Relaxed surfaces of RbLuMgS3 (Cmcm)

Miller indices refer to the conventional cell with roughly a = 3.9 Å, b = 14.4 Å, c = 10.3 Å. A slab's termination, or an adsorbate's site, needn't be the most stable one. Unless it was free, the lattice is the bulk crystal's, which may come from another functional.

A (010) slab (4 Lu, 4 Mg, 4 Rb and 12 S atoms), relaxed in r2SCAN:
24
Lattice="4.023 0 0 0 10.5663 0 0 0 30.3417" pbc="T T F"
Rb 0 7.925 8.416
S 0 0.372 9.734
S 0 4.911 9.734
Mg 0 2.642 10.491
S 2.011 7.925 10.847
Lu 2.011 0.016 11.514
Lu 2.011 5.268 11.514
S 2.011 2.642 12.011
Mg 0 7.925 12.25
S 0 5.795 13.284
S 0 10.055 13.284
Rb 0 2.642 14.817
Rb 2.011 7.925 15.525
S 2.011 0.512 17.058
S 2.011 4.771 17.058
Mg 2.011 2.642 18.092
S 0 7.925 18.331
Lu 0 5.299 18.828
Lu 0 10.551 18.828
S 0 2.642 19.495
Mg 2.011 7.925 19.851
S 2.011 5.655 20.608
S 2.011 10.194 20.608
Rb 2.011 2.642 21.926

A (010) slab (4 Lu, 4 Mg, 4 Rb and 12 S atoms), relaxed in r2SCAN:
24
Lattice="4.023 0 0 0 10.5663 0 0 0 31.0791" pbc="T T F"
Rb 0 2.642 8.439
S 2.011 0.645 10.103
S 2.011 4.638 10.103
S 0 7.925 11.003
Mg 2.011 2.642 11.432
Lu 0 5.329 11.814
Lu 0 10.52 11.814
Mg 2.011 7.925 12.339
S 0 2.642 12.73
S 2.011 5.84 13.527
S 2.011 10.009 13.527
Rb 2.011 2.642 15.437
Rb 0 7.925 15.642
S 0 0.557 17.552
S 0 4.726 17.552
S 2.011 7.925 18.35
Mg 0 2.642 18.74
Lu 2.011 0.046 19.265
Lu 2.011 5.237 19.265
Mg 0 7.925 19.647
S 2.011 2.642 20.076
S 0 5.928 20.977
S 0 9.921 20.977
Rb 2.011 7.925 22.641

A (130) slab (8 Lu, 8 Mg, 8 Rb and 24 S atoms), relaxed in r2SCAN:
48
Lattice="9.5526 0 0 0 10.5663 0 0 0 27.6302" pbc="T T F"
Mg 6.217 2.642 8.159
S 7.023 0.525 8.623
Rb 0.535 2.642 8.555
S 7.023 4.758 8.623
S 3.891 2.642 8.713
Rb 8.413 7.925 9.247
Lu 4.633 5.309 9.472
S 5.033 7.925 9.531
Lu 4.633 10.541 9.472
S 1.961 5.723 9.603
S 1.961 10.126 9.603
Mg 2.686 7.925 10.167
Mg 3.66 2.642 11.139
Rb 7.526 2.642 11.68
S 1.333 2.642 11.821
S 4.585 0.583 11.966
S 4.585 4.7 11.966
Lu 1.9 5.297 12.27
Lu 1.9 10.553 12.27
S 8.857 5.804 12.698
S 2.494 7.925 12.663
S 8.857 10.045 12.698
Rb 5.931 7.925 12.805
Mg 0.148 7.925 13.362
Mg 1.168 2.642 14.268
Rb 4.937 2.642 14.825
S 2.011 0.521 14.932
S 2.011 4.762 14.932
S 8.374 2.642 14.967
Lu 8.968 0.014 15.36
Lu 8.968 5.27 15.36
S 6.284 5.867 15.664
S 6.284 9.983 15.664
S 9.536 7.925 15.809
Rb 3.342 7.925 15.951
Mg 7.208 7.925 16.491
Mg 8.182 2.642 17.463
S 8.907 0.44 18.027
S 8.907 4.843 18.027
S 5.835 2.642 18.1
Lu 6.236 0.026 18.158
Lu 6.236 5.257 18.158
Rb 2.455 2.642 18.383
S 6.977 7.925 18.917
S 3.845 5.808 19.007
S 3.845 10.041 19.007
Rb 0.78 7.925 19.076
Mg 4.651 7.925 19.471

A (010) slab (8 Lu, 8 Mg, 8 Rb and 24 S atoms), relaxed in r2SCAN:
48
Lattice="8.046 0 0 0 10.5663 0 0 0 31.0791" pbc="T T F"
Rb 0.074 2.642 8.352
Rb 6.026 7.925 8.676
S 1.992 0.535 10.114
S 6.061 0.509 10.068
S 1.992 4.748 10.114
S 6.061 4.774 10.068
S 4.034 7.925 11.101
S 8.029 7.925 11.117
Mg 2.056 2.642 11.219
Mg 5.987 2.642 11.159
Lu 4.012 5.296 11.83
Lu 4.012 10.553 11.83
Lu 0.009 5.289 11.862
Lu 0.009 10.561 11.862
Mg 2.011 7.925 12.436
Mg 6.031 7.925 12.517
S 4.043 2.642 12.606
S 8.024 2.642 12.556
S 2.024 5.832 13.583
S 6.021 5.802 13.59
S 2.024 10.018 13.583
S 6.021 10.047 13.59
Rb 2.013 2.642 15.32
Rb 6.035 2.642 15.321
Rb 0 7.925 15.759
Rb 4.022 7.925 15.759
S 0.014 0.519 17.489
S 4.01 0.548 17.496
S 4.01 4.735 17.496
S 0.014 4.764 17.489
S 1.992 7.925 18.474
S 6.056 7.925 18.523
Mg 0.004 2.642 18.562
Mg 4.024 2.642 18.643
Lu 2.022 0.013 19.249
Lu 6.026 0.006 19.217
Lu 2.022 5.27 19.249
Lu 6.026 5.277 19.217
Mg 0.047 7.925 19.92
Mg 3.979 7.925 19.86
S 2 2.642 19.978
S 6.051 2.642 19.962
S 4.043 5.818 20.965
S 8.019 5.792 21.012
S 4.043 10.031 20.965
S 8.019 10.057 21.012
Rb 0.009 2.642 22.403
Rb 5.961 7.925 22.727
